Relaxed structures from a DFT study of these cases:
- a 2-atom Sn cluster on bare β-Mo2N(001)
- a single Sn adatom on bare β-Mo2N(001)
- a 3-atom Sn cluster on bare β-Mo2N(001)
- a 4-atom Sn cluster on bare β-Mo2N(001)
- a 5-atom Sn cluster on bare β-Mo2N(001)
- a 6-atom Sn cluster on bare β-Mo2N(001)

They can include metastable forms and reference structures, such as a clean host or a free molecule. Learned potentials proposed many of the starting structures, and made any amorphous part.

A slab (Mo64N32Sn5), relaxed in PBEsol with the first 48 atoms held:
101
Lattice="12.0144 0 0 0 12.0144 0 0 0 24.9" pbc="T T F"
Mo 3.004 0 2
Mo 9.011 0 2
Mo 0 3.004 2
Mo 6.007 3.004 2
Mo 3.004 6.007 2
Mo 9.011 6.007 2
Mo 0 9.011 2
Mo 6.007 9.011 2
N 4.505 1.502 2.11
N 10.513 1.502 2.11
N 1.502 4.505 2.11
N 7.509 4.505 2.11
N 4.505 7.509 2.11
N 10.513 7.509 2.11
N 1.502 10.513 2.11
N 7.509 10.513 2.11
Mo 0 0 2.221
Mo 6.007 0 2.221
Mo 3.004 3.004 2.221
Mo 9.011 3.004 2.221
Mo 0 6.007 2.221
Mo 6.007 6.007 2.221
Mo 3.004 9.011 2.221
Mo 9.011 9.011 2.221
Mo 1.502 1.502 3.975
Mo 7.509 1.502 3.975
Mo 4.505 4.505 3.975
Mo 10.513 4.505 3.975
Mo 1.502 7.509 3.975
Mo 7.509 7.509 3.975
Mo 4.505 10.513 3.975
Mo 10.513 10.513 3.975
N 3.004 0 4.085
N 9.011 0 4.085
N 0 3.004 4.085
N 6.007 3.004 4.085
N 3.004 6.007 4.085
N 9.011 6.007 4.085
N 0 9.011 4.085
N 6.007 9.011 4.085
Mo 4.505 1.502 4.196
Mo 10.513 1.502 4.196
Mo 1.502 4.505 4.196
Mo 7.509 4.505 4.196
Mo 4.505 7.509 4.196
Mo 10.513 7.509 4.196
Mo 1.502 10.513 4.196
Mo 7.509 10.513 4.196
Mo 6.007 6.007 5.947
N 1.507 1.508 6.049
N 10.506 10.507 6.049
Mo 0 0 6.14
Mo 6.007 0.001 6.143
N 7.508 1.505 6.053
N 4.51 4.511 6.053
N 10.51 4.507 6.054
Mo -0.001 6.008 6.143
N 1.504 7.509 6.053
N 7.503 7.504 6.052
N 4.506 10.511 6.053
Mo 3.024 3.024 6.157
Mo 5.971 2.96 6.236
Mo 9.021 2.993 6.151
Mo 2.959 5.972 6.237
Mo 9.055 6.044 6.236
Mo 2.992 9.022 6.151
Mo 8.99 8.991 6.157
Mo 6.042 9.055 6.236
Mo 9.027 0.012 6.252
Mo 12.002 2.987 6.253
Mo 0.011 9.028 6.252
Mo 2.986 12.003 6.253
Mo 10.534 1.48 7.937
Mo 1.479 10.535 7.937
Mo 1.476 1.476 8.012
Mo 4.547 1.516 7.998
Mo 1.514 4.548 7.998
Mo 7.473 4.541 7.98
N 6.007 6.008 7.958
Mo 4.541 7.474 7.979
Mo 10.499 7.468 7.998
Mo 7.466 10.5 7.997
Mo 10.539 10.539 8.012
Mo 7.506 1.567 8.056
Mo 4.394 4.394 8.079
Mo 10.448 4.508 8.056
Mo 1.566 7.507 8.056
Mo 7.62 7.621 8.079
Mo 4.508 10.448 8.056
N 6.006 0.001 8.245
N -0.001 6.008 8.245
N 0 0.001 8.343
N 2.919 2.92 8.285
N 9.085 2.93 8.26
N 2.929 9.086 8.26
N 9.094 9.095 8.284
Sn 6.022 3.002 9.995
Sn 3.001 6.022 9.995
Sn 9.012 5.993 9.994
Sn 5.992 9.014 9.995
Sn 6.005 6.009 10.684

A slab (Mo64N32Sn5), relaxed in PBEsol with the first 48 atoms held:
101
Lattice="12.0144 0 0 0 12.0144 0 0 0 24.9" pbc="T T F"
Mo 3.004 0 2
Mo 9.011 0 2
Mo 0 3.004 2
Mo 6.007 3.004 2
Mo 3.004 6.007 2
Mo 9.011 6.007 2
Mo 0 9.011 2
Mo 6.007 9.011 2
N 4.505 1.502 2.11
N 10.513 1.502 2.11
N 1.502 4.505 2.11
N 7.509 4.505 2.11
N 4.505 7.509 2.11
N 10.513 7.509 2.11
N 1.502 10.513 2.11
N 7.509 10.513 2.11
Mo 0 0 2.221
Mo 6.007 0 2.221
Mo 3.004 3.004 2.221
Mo 9.011 3.004 2.221
Mo 0 6.007 2.221
Mo 6.007 6.007 2.221
Mo 3.004 9.011 2.221
Mo 9.011 9.011 2.221
Mo 1.502 1.502 3.975
Mo 7.509 1.502 3.975
Mo 4.505 4.505 3.975
Mo 10.513 4.505 3.975
Mo 1.502 7.509 3.975
Mo 7.509 7.509 3.975
Mo 4.505 10.513 3.975
Mo 10.513 10.513 3.975
N 3.004 0 4.085
N 9.011 0 4.085
N 0 3.004 4.085
N 6.007 3.004 4.085
N 3.004 6.007 4.085
N 9.011 6.007 4.085
N 0 9.011 4.085
N 6.007 9.011 4.085
Mo 4.505 1.502 4.196
Mo 10.513 1.502 4.196
Mo 1.502 4.505 4.196
Mo 7.509 4.505 4.196
Mo 4.505 7.509 4.196
Mo 10.513 7.509 4.196
Mo 1.502 10.513 4.196
Mo 7.509 10.513 4.196
N 7.515 1.5 6.035
Mo 3.003 3.013 5.973
N 10.516 4.507 6.041
N 1.501 7.511 6.042
N 1.511 1.509 6.058
Mo 9.019 3.003 6.116
N 4.497 4.503 6.083
Mo 11.998 6.016 6.136
N 7.495 7.505 6.062
Mo 9.002 9.016 6.147
N 4.509 10.516 6.052
N 10.517 10.52 6.058
Mo 0.015 0.021 6.168
Mo 6.03 0.004 6.151
Mo 11.986 2.962 6.246
Mo 5.973 5.995 6.191
Mo 9.023 6.029 6.249
Mo 3.041 6.056 6.246
Mo 2.995 9 6.154
Mo 2.975 11.983 6.25
Mo 6.028 3.022 6.251
Mo 0.001 9.018 6.261
Mo 6.021 9.037 6.262
Mo 8.989 11.989 6.253
Mo 10.485 7.529 7.931
Mo 1.496 10.495 7.939
Mo 7.513 10.492 7.941
Mo 4.485 1.528 7.973
Mo 10.531 1.54 7.99
N 3.009 3.028 8.003
Mo 1.499 4.481 7.982
Mo 7.512 4.458 7.973
Mo 10.571 4.5 8.041
Mo 4.457 7.507 7.997
Mo 7.552 7.529 8.025
Mo 4.492 10.54 8.014
Mo 10.487 10.489 8.022
Mo 1.379 1.399 8.083
Mo 7.427 1.487 8.052
Mo 4.644 4.635 8.129
Mo 1.535 7.486 8.058
N 9.013 2.986 8.196
N 11.94 6.098 8.226
N 6.099 6.112 8.324
N 9.005 9.026 8.347
N 2.988 9.063 8.284
N 6.026 11.939 8.282
N 11.956 11.919 8.326
Sn 6.084 2.921 9.972
Sn 11.974 3.044 10.006
Sn 2.876 6.01 9.969
Sn 2.871 2.304 10.378
Sn 4.389 4.397 11.732

A slab (Mo64N32Sn5, net moment 0.8 μB), relaxed in r2SCAN+rVV10 with the first 48 atoms held:
101
Lattice="12.0144 0 0 0 12.0144 0 0 0 24.9" pbc="T T F"
Mo 3.004 0 2
Mo 9.011 0 2
Mo 0 3.004 2
Mo 6.007 3.004 2
Mo 3.004 6.007 2
Mo 9.011 6.007 2
Mo 0 9.011 2
Mo 6.007 9.011 2
N 4.505 1.502 2.11
N 10.513 1.502 2.11
N 1.502 4.505 2.11
N 7.509 4.505 2.11
N 4.505 7.509 2.11
N 10.513 7.509 2.11
N 1.502 10.513 2.11
N 7.509 10.513 2.11
Mo 0 0 2.221
Mo 6.007 0 2.221
Mo 3.004 3.004 2.221
Mo 9.011 3.004 2.221
Mo 0 6.007 2.221
Mo 6.007 6.007 2.221
Mo 3.004 9.011 2.221
Mo 9.011 9.011 2.221
Mo 1.502 1.502 3.975
Mo 7.509 1.502 3.975
Mo 4.505 4.505 3.975
Mo 10.513 4.505 3.975
Mo 1.502 7.509 3.975
Mo 7.509 7.509 3.975
Mo 4.505 10.513 3.975
Mo 10.513 10.513 3.975
N 3.004 0 4.085
N 9.011 0 4.085
N 0 3.004 4.085
N 6.007 3.004 4.085
N 3.004 6.007 4.085
N 9.011 6.007 4.085
N 0 9.011 4.085
N 6.007 9.011 4.085
Mo 4.505 1.502 4.196
Mo 10.513 1.502 4.196
Mo 1.502 4.505 4.196
Mo 7.509 4.505 4.196
Mo 4.505 7.509 4.196
Mo 10.513 7.509 4.196
Mo 1.502 10.513 4.196
Mo 7.509 10.513 4.196
Mo 6.007 6.007 5.919
Mo 6.007 0 6.148
N 1.51 1.51 6.064
N 7.508 1.502 6.068
N 4.517 4.516 6.076
N 10.509 4.503 6.068
Mo 0 6.007 6.148
N 1.502 7.508 6.068
N 7.496 7.496 6.077
N 4.503 10.509 6.068
N 10.502 10.502 6.064
Mo 0.001 0 6.157
Mo 3.027 3.027 6.178
Mo 9.023 2.991 6.166
Mo 2.991 9.023 6.166
Mo 8.987 8.987 6.177
Mo 9.03 0.012 6.281
Mo 5.962 2.949 6.269
Mo 12.002 2.984 6.282
Mo 2.949 5.961 6.269
Mo 9.064 6.051 6.269
Mo 0.012 9.03 6.281
Mo 6.051 9.064 6.269
Mo 2.984 12.002 6.282
Mo 1.469 1.469 8.039
Mo 4.555 1.514 8.023
Mo 10.535 1.478 7.951
Mo 1.514 4.555 8.023
Mo 7.458 4.556 8.006
N 6.006 6.006 7.951
Mo 4.556 7.458 8.006
Mo 10.5 7.46 8.023
Mo 1.478 10.535 7.951
Mo 7.46 10.5 8.023
Mo 10.545 10.545 8.039
Mo 7.504 1.585 8.085
Mo 4.373 4.373 8.115
Mo 10.431 4.51 8.085
Mo 1.585 7.504 8.085
Mo 7.641 7.641 8.116
Mo 4.51 10.431 8.085
N 6.007 0 8.263
N 2.902 2.902 8.326
N 9.092 2.923 8.292
N 0 6.007 8.263
N 2.923 9.091 8.292
N 9.112 9.112 8.325
N 0 -0.001 8.394
Sn 6.029 3.011 10.044
Sn 3.011 6.028 10.044
Sn 9.007 5.987 10.045
Sn 5.987 9.007 10.045
Sn 6.011 6.012 10.756

A slab (Mo64N32Sn5), relaxed in RPBE with the first 48 atoms held:
101
Lattice="12.0144 0 0 0 12.0144 0 0 0 24.9" pbc="T T F"
Mo 3.004 0 2
Mo 9.011 0 2
Mo 0 3.004 2
Mo 6.007 3.004 2
Mo 3.004 6.007 2
Mo 9.011 6.007 2
Mo 0 9.011 2
Mo 6.007 9.011 2
N 4.505 1.502 2.11
N 10.513 1.502 2.11
N 1.502 4.505 2.11
N 7.509 4.505 2.11
N 4.505 7.509 2.11
N 10.513 7.509 2.11
N 1.502 10.513 2.11
N 7.509 10.513 2.11
Mo 0 0 2.221
Mo 6.007 0 2.221
Mo 3.004 3.004 2.221
Mo 9.011 3.004 2.221
Mo 0 6.007 2.221
Mo 6.007 6.007 2.221
Mo 3.004 9.011 2.221
Mo 9.011 9.011 2.221
Mo 1.502 1.502 3.975
Mo 7.509 1.502 3.975
Mo 4.505 4.505 3.975
Mo 10.513 4.505 3.975
Mo 1.502 7.509 3.975
Mo 7.509 7.509 3.975
Mo 4.505 10.513 3.975
Mo 10.513 10.513 3.975
N 3.004 0 4.085
N 9.011 0 4.085
N 0 3.004 4.085
N 6.007 3.004 4.085
N 3.004 6.007 4.085
N 9.011 6.007 4.085
N 0 9.011 4.085
N 6.007 9.011 4.085
Mo 4.505 1.502 4.196
Mo 10.513 1.502 4.196
Mo 1.502 4.505 4.196
Mo 7.509 4.505 4.196
Mo 4.505 7.509 4.196
Mo 10.513 7.509 4.196
Mo 1.502 10.513 4.196
Mo 7.509 10.513 4.196
Mo 6.007 6.007 6.048
N 1.508 1.508 6.113
N 7.508 1.505 6.12
N 4.509 4.509 6.108
N 10.509 4.507 6.12
N 1.505 7.508 6.119
N 7.505 7.505 6.108
N 4.507 10.509 6.12
N 10.506 10.506 6.113
Mo 0 0 6.223
Mo 6.007 0 6.241
Mo 3.026 3.026 6.245
Mo 9.012 3.002 6.244
Mo 0 6.007 6.241
Mo 3.002 9.012 6.244
Mo 8.988 8.988 6.245
Mo 9.028 0.013 6.333
Mo 5.973 2.96 6.317
Mo 12.001 2.986 6.333
Mo 2.96 5.973 6.317
Mo 9.055 6.041 6.317
Mo 0.013 9.028 6.333
Mo 6.041 9.055 6.317
Mo 2.987 12.001 6.333
Mo 10.531 1.484 8.048
Mo 1.484 10.531 8.048
Mo 1.475 1.475 8.113
Mo 4.542 1.521 8.119
Mo 1.521 4.541 8.12
Mo 7.477 4.537 8.121
N 6.007 6.007 8.09
Mo 4.537 7.477 8.121
Mo 10.493 7.473 8.119
Mo 7.473 10.493 8.119
Mo 10.54 10.54 8.112
Mo 7.493 1.567 8.162
Mo 4.409 4.409 8.185
Mo 10.447 4.521 8.162
Mo 1.567 7.493 8.162
Mo 7.605 7.605 8.185
Mo 4.521 10.447 8.162
N 6.007 0 8.392
N 2.924 2.924 8.424
N 9.081 2.933 8.404
N 0 6.007 8.392
N 2.933 9.081 8.404
N 9.091 9.091 8.424
N 0 0 8.494
Sn 6.006 2.987 10.239
Sn 2.986 6.006 10.24
Sn 9.029 6.008 10.24
Sn 6.009 9.03 10.24
Sn 6.007 6.009 10.994

A slab (Mo64N32Sn5), relaxed in r2SCAN+rVV10 with the first 48 atoms held:
101
Lattice="12.0144 0 0 0 12.0144 0 0 0 24.9" pbc="T T F"
Mo 3.004 0 2
Mo 9.011 0 2
Mo 0 3.004 2
Mo 6.007 3.004 2
Mo 3.004 6.007 2
Mo 9.011 6.007 2
Mo 0 9.011 2
Mo 6.007 9.011 2
N 4.505 1.502 2.11
N 10.513 1.502 2.11
N 1.502 4.505 2.11
N 7.509 4.505 2.11
N 4.505 7.509 2.11
N 10.513 7.509 2.11
N 1.502 10.513 2.11
N 7.509 10.513 2.11
Mo 0 0 2.221
Mo 6.007 0 2.221
Mo 3.004 3.004 2.221
Mo 9.011 3.004 2.221
Mo 0 6.007 2.221
Mo 6.007 6.007 2.221
Mo 3.004 9.011 2.221
Mo 9.011 9.011 2.221
Mo 1.502 1.502 3.975
Mo 7.509 1.502 3.975
Mo 4.505 4.505 3.975
Mo 10.513 4.505 3.975
Mo 1.502 7.509 3.975
Mo 7.509 7.509 3.975
Mo 4.505 10.513 3.975
Mo 10.513 10.513 3.975
N 3.004 0 4.085
N 9.011 0 4.085
N 0 3.004 4.085
N 6.007 3.004 4.085
N 3.004 6.007 4.085
N 9.011 6.007 4.085
N 0 9.011 4.085
N 6.007 9.011 4.085
Mo 4.505 1.502 4.196
Mo 10.513 1.502 4.196
Mo 1.502 4.505 4.196
Mo 7.509 4.505 4.196
Mo 4.505 7.509 4.196
Mo 10.513 7.509 4.196
Mo 1.502 10.513 4.196
Mo 7.509 10.513 4.196
Mo 3.003 3.011 5.946
N 7.52 1.499 6.048
N 1.516 1.513 6.081
Mo 9.022 3.007 6.106
N 4.488 4.495 6.111
N 10.514 4.507 6.051
Mo 11.994 6.014 6.14
N 1.494 7.51 6.053
N 7.489 7.5 6.08
N 4.509 10.514 6.067
N 10.519 10.523 6.075
Mo 0.017 0.026 6.194
Mo 6.036 0.007 6.171
Mo 5.968 5.991 6.217
Mo 2.995 8.994 6.173
Mo 9.002 9.018 6.166
Mo 11.973 2.948 6.273
Mo 6.029 3.021 6.284
Mo 9.023 6.035 6.277
Mo 3.049 6.065 6.278
Mo -0.001 9.017 6.292
Mo 6.022 9.038 6.294
Mo 2.969 11.974 6.28
Mo 8.985 11.985 6.286
Mo 10.486 7.53 7.949
Mo 4.473 1.538 7.994
Mo 10.531 1.549 8.015
N 3.006 3.03 7.998
Mo 7.511 4.445 7.995
Mo 1.508 4.473 8
Mo 4.453 7.502 8.024
Mo 1.496 10.494 7.96
Mo 4.485 10.546 8.042
Mo 7.511 10.49 7.96
Mo 1.358 1.389 8.119
Mo 7.393 1.477 8.084
Mo 10.589 4.498 8.065
Mo 1.56 7.482 8.089
Mo 7.564 7.532 8.057
Mo 10.479 10.484 8.054
N 9.008 2.981 8.193
Mo 4.663 4.655 8.167
N 11.942 6.109 8.239
N 2.993 9.067 8.326
N 6.015 11.926 8.327
N 6.118 6.129 8.37
N 9.005 9.029 8.399
N 11.941 11.901 8.375
Sn 6.082 2.913 10.03
Sn 2.857 5.992 10.027
Sn 11.986 3.062 10.053
Sn 2.877 2.284 10.417
Sn 4.375 4.376 11.801

A slab (Mo64N32Sn5), relaxed in RPBE with the first 48 atoms held:
101
Lattice="12.0144 0 0 0 12.0144 0 0 0 24.9" pbc="T T F"
Mo 3.004 0 2
Mo 9.011 0 2
Mo 0 3.004 2
Mo 6.007 3.004 2
Mo 3.004 6.007 2
Mo 9.011 6.007 2
Mo 0 9.011 2
Mo 6.007 9.011 2
N 4.505 1.502 2.11
N 10.513 1.502 2.11
N 1.502 4.505 2.11
N 7.509 4.505 2.11
N 4.505 7.509 2.11
N 10.513 7.509 2.11
N 1.502 10.513 2.11
N 7.509 10.513 2.11
Mo 0 0 2.221
Mo 6.007 0 2.221
Mo 3.004 3.004 2.221
Mo 9.011 3.004 2.221
Mo 0 6.007 2.221
Mo 6.007 6.007 2.221
Mo 3.004 9.011 2.221
Mo 9.011 9.011 2.221
Mo 1.502 1.502 3.975
Mo 7.509 1.502 3.975
Mo 4.505 4.505 3.975
Mo 10.513 4.505 3.975
Mo 1.502 7.509 3.975
Mo 7.509 7.509 3.975
Mo 4.505 10.513 3.975
Mo 10.513 10.513 3.975
N 3.004 0 4.085
N 9.011 0 4.085
N 0 3.004 4.085
N 6.007 3.004 4.085
N 3.004 6.007 4.085
N 9.011 6.007 4.085
N 0 9.011 4.085
N 6.007 9.011 4.085
Mo 4.505 1.502 4.196
Mo 10.513 1.502 4.196
Mo 1.502 4.505 4.196
Mo 7.509 4.505 4.196
Mo 4.505 7.509 4.196
Mo 10.513 7.509 4.196
Mo 1.502 10.513 4.196
Mo 7.509 10.513 4.196
Mo 3.003 3.01 6.05
N 1.509 1.506 6.117
N 7.515 1.501 6.097
N 4.498 4.504 6.149
N 10.514 4.506 6.103
N 1.497 7.511 6.106
N 7.493 7.503 6.129
N 4.508 10.514 6.115
N 10.519 10.522 6.124
Mo 6.026 0.013 6.239
Mo 9.017 3.006 6.214
Mo 12.003 6.009 6.227
Mo 2.995 8.994 6.249
Mo 9.003 9.018 6.23
Mo 0.016 0.026 6.262
Mo 6.024 3.017 6.336
Mo 11.985 2.966 6.325
Mo 5.972 5.994 6.285
Mo 9.021 6.031 6.328
Mo 3.036 6.053 6.329
Mo 0.002 9.019 6.346
Mo 6.023 9.037 6.343
Mo 2.979 11.985 6.329
Mo 8.991 11.992 6.336
Mo 10.485 7.527 8.044
Mo 4.483 1.535 8.095
Mo 10.539 1.541 8.113
N 3.006 3.025 8.109
Mo 1.5 4.48 8.105
Mo 7.5 4.46 8.096
Mo 10.574 4.49 8.144
Mo 4.458 7.498 8.117
Mo 7.553 7.531 8.131
Mo 1.497 10.498 8.054
Mo 4.491 10.539 8.114
Mo 7.514 10.496 8.054
Mo 10.489 10.495 8.127
Mo 1.393 1.424 8.193
Mo 7.421 1.499 8.163
Mo 4.63 4.625 8.238
Mo 1.552 7.475 8.17
N 9.012 2.988 8.341
N 11.943 6.096 8.361
N 2.993 9.063 8.435
N 6.022 11.939 8.424
N 6.096 6.111 8.472
N 9.008 9.03 8.501
N 11.964 11.926 8.476
Sn 6.098 2.889 10.217
Sn 2.833 5.991 10.224
Sn 11.952 3.065 10.268
Sn 2.871 2.302 10.644
Sn 4.442 4.437 12.079

A slab (Mo64N32Sn6), relaxed in PBEsol with the first 48 atoms held:
102
Lattice="12.0144 0 0 0 12.0144 0 0 0 24.9" pbc="T T F"
Mo 3.004 0 2
Mo 9.011 0 2
Mo 0 3.004 2
Mo 6.007 3.004 2
Mo 3.004 6.007 2
Mo 9.011 6.007 2
Mo 0 9.011 2
Mo 6.007 9.011 2
N 4.505 1.502 2.11
N 10.513 1.502 2.11
N 1.502 4.505 2.11
N 7.509 4.505 2.11
N 4.505 7.509 2.11
N 10.513 7.509 2.11
N 1.502 10.513 2.11
N 7.509 10.513 2.11
Mo 0 0 2.221
Mo 6.007 0 2.221
Mo 3.004 3.004 2.221
Mo 9.011 3.004 2.221
Mo 0 6.007 2.221
Mo 6.007 6.007 2.221
Mo 3.004 9.011 2.221
Mo 9.011 9.011 2.221
Mo 1.502 1.502 3.975
Mo 7.509 1.502 3.975
Mo 4.505 4.505 3.975
Mo 10.513 4.505 3.975
Mo 1.502 7.509 3.975
Mo 7.509 7.509 3.975
Mo 4.505 10.513 3.975
Mo 10.513 10.513 3.975
N 3.004 0 4.085
N 9.011 0 4.085
N 0 3.004 4.085
N 6.007 3.004 4.085
N 3.004 6.007 4.085
N 9.011 6.007 4.085
N 0 9.011 4.085
N 6.007 9.011 4.085
Mo 4.505 1.502 4.196
Mo 10.513 1.502 4.196
Mo 1.502 4.505 4.196
Mo 7.509 4.505 4.196
Mo 4.505 7.509 4.196
Mo 10.513 7.509 4.196
Mo 1.502 10.513 4.196
Mo 7.509 10.513 4.196
Mo 12.012 0.003 5.969
N 1.505 7.503 6.037
Mo 3.006 9.008 6.01
N 4.511 10.509 6.037
N 1.5 1.498 6.051
N 7.506 1.498 6.058
Mo 8.994 3.021 6.13
N 4.501 4.497 6.055
N 10.517 4.508 6.058
Mo 6.005 6.01 6.15
N 7.517 7.514 6.055
N 10.517 10.514 6.051
Mo 3.051 0.036 6.237
Mo 2.981 2.981 6.172
Mo 0.043 3.053 6.241
Mo 0.007 6.018 6.179
Mo 9.033 9.034 6.172
Mo 11.979 8.963 6.237
Mo 5.997 12.008 6.179
Mo 8.961 11.972 6.241
Mo 6.023 3.03 6.258
Mo 3.016 6.02 6.255
Mo 8.985 5.991 6.258
Mo 5.994 8.998 6.254
Mo 7.489 4.526 7.945
N 12.002 0.013 7.976
Mo 4.475 1.473 8.013
Mo 10.527 1.487 7.966
Mo 1.464 4.471 8.011
Mo 4.528 4.544 8.019
Mo 4.501 7.514 7.966
Mo 7.471 7.486 8.019
Mo 10.541 7.539 8.013
N 3.025 8.99 8.014
Mo 1.475 10.54 7.977
Mo 7.544 10.551 8.011
Mo 7.568 1.476 8.062
Mo 1.594 1.574 8.08
Mo 10.538 4.447 8.062
Mo 1.42 7.497 8.056
Mo 10.441 10.42 8.08
Mo 4.518 10.595 8.056
N 8.937 3.077 8.232
N 6.024 0.032 8.292
N 3.074 3.083 8.297
N 6.006 6.009 8.341
N 11.982 5.991 8.292
N 8.932 8.941 8.296
Sn 9.04 0.031 10
Sn 11.984 2.976 10.001
Sn 0.003 8.973 10.093
Sn 3.044 12.011 10.094
Sn 3.107 8.909 10.372
Sn 0.035 11.984 10.713

A slab (Mo64N32Sn6), relaxed in PBEsol with the first 48 atoms held:
102
Lattice="12.0144 0 0 0 12.0144 0 0 0 24.9" pbc="T T F"
Mo 3.004 0 2
Mo 9.011 0 2
Mo 0 3.004 2
Mo 6.007 3.004 2
Mo 3.004 6.007 2
Mo 9.011 6.007 2
Mo 0 9.011 2
Mo 6.007 9.011 2
N 4.505 1.502 2.11
N 10.513 1.502 2.11
N 1.502 4.505 2.11
N 7.509 4.505 2.11
N 4.505 7.509 2.11
N 10.513 7.509 2.11
N 1.502 10.513 2.11
N 7.509 10.513 2.11
Mo 0 0 2.221
Mo 6.007 0 2.221
Mo 3.004 3.004 2.221
Mo 9.011 3.004 2.221
Mo 0 6.007 2.221
Mo 6.007 6.007 2.221
Mo 3.004 9.011 2.221
Mo 9.011 9.011 2.221
Mo 1.502 1.502 3.975
Mo 7.509 1.502 3.975
Mo 4.505 4.505 3.975
Mo 10.513 4.505 3.975
Mo 1.502 7.509 3.975
Mo 7.509 7.509 3.975
Mo 4.505 10.513 3.975
Mo 10.513 10.513 3.975
N 3.004 0 4.085
N 9.011 0 4.085
N 0 3.004 4.085
N 6.007 3.004 4.085
N 3.004 6.007 4.085
N 9.011 6.007 4.085
N 0 9.011 4.085
N 6.007 9.011 4.085
Mo 4.505 1.502 4.196
Mo 10.513 1.502 4.196
Mo 1.502 4.505 4.196
Mo 7.509 4.505 4.196
Mo 4.505 7.509 4.196
Mo 10.513 7.509 4.196
Mo 1.502 10.513 4.196
Mo 7.509 10.513 4.196
N 10.516 4.504 6.042
Mo 0.015 5.992 5.974
N 1.503 7.505 6.042
N 7.508 7.513 6.041
Mo 8.995 9.026 5.974
N 10.509 10.514 6.041
Mo 6.006 0.001 6.115
N 1.488 1.501 6.055
N 7.523 1.503 6.055
Mo 3.005 3.003 6.116
N 4.506 4.519 6.055
N 4.505 10.499 6.055
Mo 9.035 0.014 6.239
Mo 11.985 0.009 6.185
Mo 9.04 2.995 6.185
Mo 11.991 2.99 6.24
Mo 3.018 6.031 6.239
Mo 5.998 6.036 6.185
Mo 8.99 5.986 6.245
Mo 0.021 9.032 6.245
Mo 3.013 8.982 6.185
Mo 5.993 8.987 6.239
Mo 3.004 0.001 6.254
Mo 6.007 3.004 6.254
Mo 4.505 1.501 7.921
Mo 7.495 4.491 7.935
Mo 1.516 10.527 7.935
Mo 1.493 4.515 7.965
N 0.007 6.001 7.984
Mo 10.512 7.509 7.983
N 9.004 9.017 7.984
Mo 7.518 10.504 7.964
Mo 7.53 1.454 8.059
Mo 10.513 1.502 8.06
Mo 1.482 1.551 8.059
Mo 10.444 4.431 8.059
Mo 4.457 4.526 8.059
Mo 7.434 7.44 8.059
Mo 4.505 7.509 8.06
Mo 1.577 7.578 8.059
Mo 4.554 10.492 8.059
Mo 10.582 10.587 8.059
N 5.955 0.053 8.217
N 3.056 2.951 8.218
N 8.933 3.006 8.309
N 6.009 5.93 8.309
N 3.002 9.088 8.309
N 0.078 12.012 8.309
Sn 0.034 3.08 9.998
Sn 2.927 5.973 9.998
Sn 6.084 9.045 9.998
Sn 8.977 11.938 9.998
Sn 11.77 6.251 10.355
Sn 9.255 8.767 10.355

A slab (Mo64N32Sn6), relaxed in PBEsol with the first 48 atoms held:
102
Lattice="12.0144 0 0 0 12.0144 0 0 0 24.9" pbc="T T F"
Mo 3.004 0 2
Mo 9.011 0 2
Mo 0 3.004 2
Mo 6.007 3.004 2
Mo 3.004 6.007 2
Mo 9.011 6.007 2
Mo 0 9.011 2
Mo 6.007 9.011 2
N 4.505 1.502 2.11
N 10.513 1.502 2.11
N 1.502 4.505 2.11
N 7.509 4.505 2.11
N 4.505 7.509 2.11
N 10.513 7.509 2.11
N 1.502 10.513 2.11
N 7.509 10.513 2.11
Mo 0 0 2.221
Mo 6.007 0 2.221
Mo 3.004 3.004 2.221
Mo 9.011 3.004 2.221
Mo 0 6.007 2.221
Mo 6.007 6.007 2.221
Mo 3.004 9.011 2.221
Mo 9.011 9.011 2.221
Mo 1.502 1.502 3.975
Mo 7.509 1.502 3.975
Mo 4.505 4.505 3.975
Mo 10.513 4.505 3.975
Mo 1.502 7.509 3.975
Mo 7.509 7.509 3.975
Mo 4.505 10.513 3.975
Mo 10.513 10.513 3.975
N 3.004 0 4.085
N 9.011 0 4.085
N 0 3.004 4.085
N 6.007 3.004 4.085
N 3.004 6.007 4.085
N 9.011 6.007 4.085
N 0 9.011 4.085
N 6.007 9.011 4.085
Mo 4.505 1.502 4.196
Mo 10.513 1.502 4.196
Mo 1.502 4.505 4.196
Mo 7.509 4.505 4.196
Mo 4.505 7.509 4.196
Mo 10.513 7.509 4.196
Mo 1.502 10.513 4.196
Mo 7.509 10.513 4.196
N 1.506 1.507 6.044
N 7.513 1.505 6.048
N 4.5 4.501 6.044
N 7.514 7.513 6.044
N 4.502 10.509 6.048
N 10.508 10.508 6.044
Mo 0 0 6.104
Mo 6.007 0 6.144
N 10.518 4.511 6.057
Mo 0 6.008 6.063
Mo 6.007 6.007 6.104
N 1.496 7.504 6.057
Mo 3.027 0.013 6.247
Mo 3.006 3.002 6.162
Mo 5.995 2.981 6.247
Mo 9.03 3.023 6.152
Mo 11.992 2.969 6.235
Mo 3.039 6.03 6.235
Mo 8.976 5.985 6.234
Mo 0.022 9.046 6.235
Mo 2.985 8.992 6.152
Mo 6.019 9.034 6.247
Mo 9.009 9.013 6.162
Mo 8.988 12.002 6.247
Mo 4.522 1.485 7.938
Mo 7.492 10.53 7.938
Mo 7.481 1.473 8.009
Mo 10.553 1.515 7.973
Mo 1.495 1.551 8.045
Mo 4.457 4.513 8.045
Mo 7.522 4.545 7.973
Mo 4.493 7.469 7.973
Mo 7.557 7.502 8.044
Mo 1.462 10.5 7.973
Mo 4.534 10.541 8.009
Mo 10.52 10.465 8.044
Mo 10.412 4.403 8.076
Mo 1.468 4.54 8.059
N -0.001 6.008 8.094
Mo 10.545 7.476 8.059
Mo 1.604 7.61 8.076
N 0 0 8.185
N 6.007 6.007 8.185
N 6.007 0 8.345
N 3.075 2.932 8.274
N 8.933 2.925 8.264
N 3.082 9.089 8.264
N 8.939 9.083 8.274
Sn 11.956 2.888 9.971
Sn 8.898 5.947 9.968
Sn 3.12 6.066 9.97
Sn 0.06 9.124 9.967
Sn 1.03 4.979 11.453
Sn 10.96 7.063 11.473
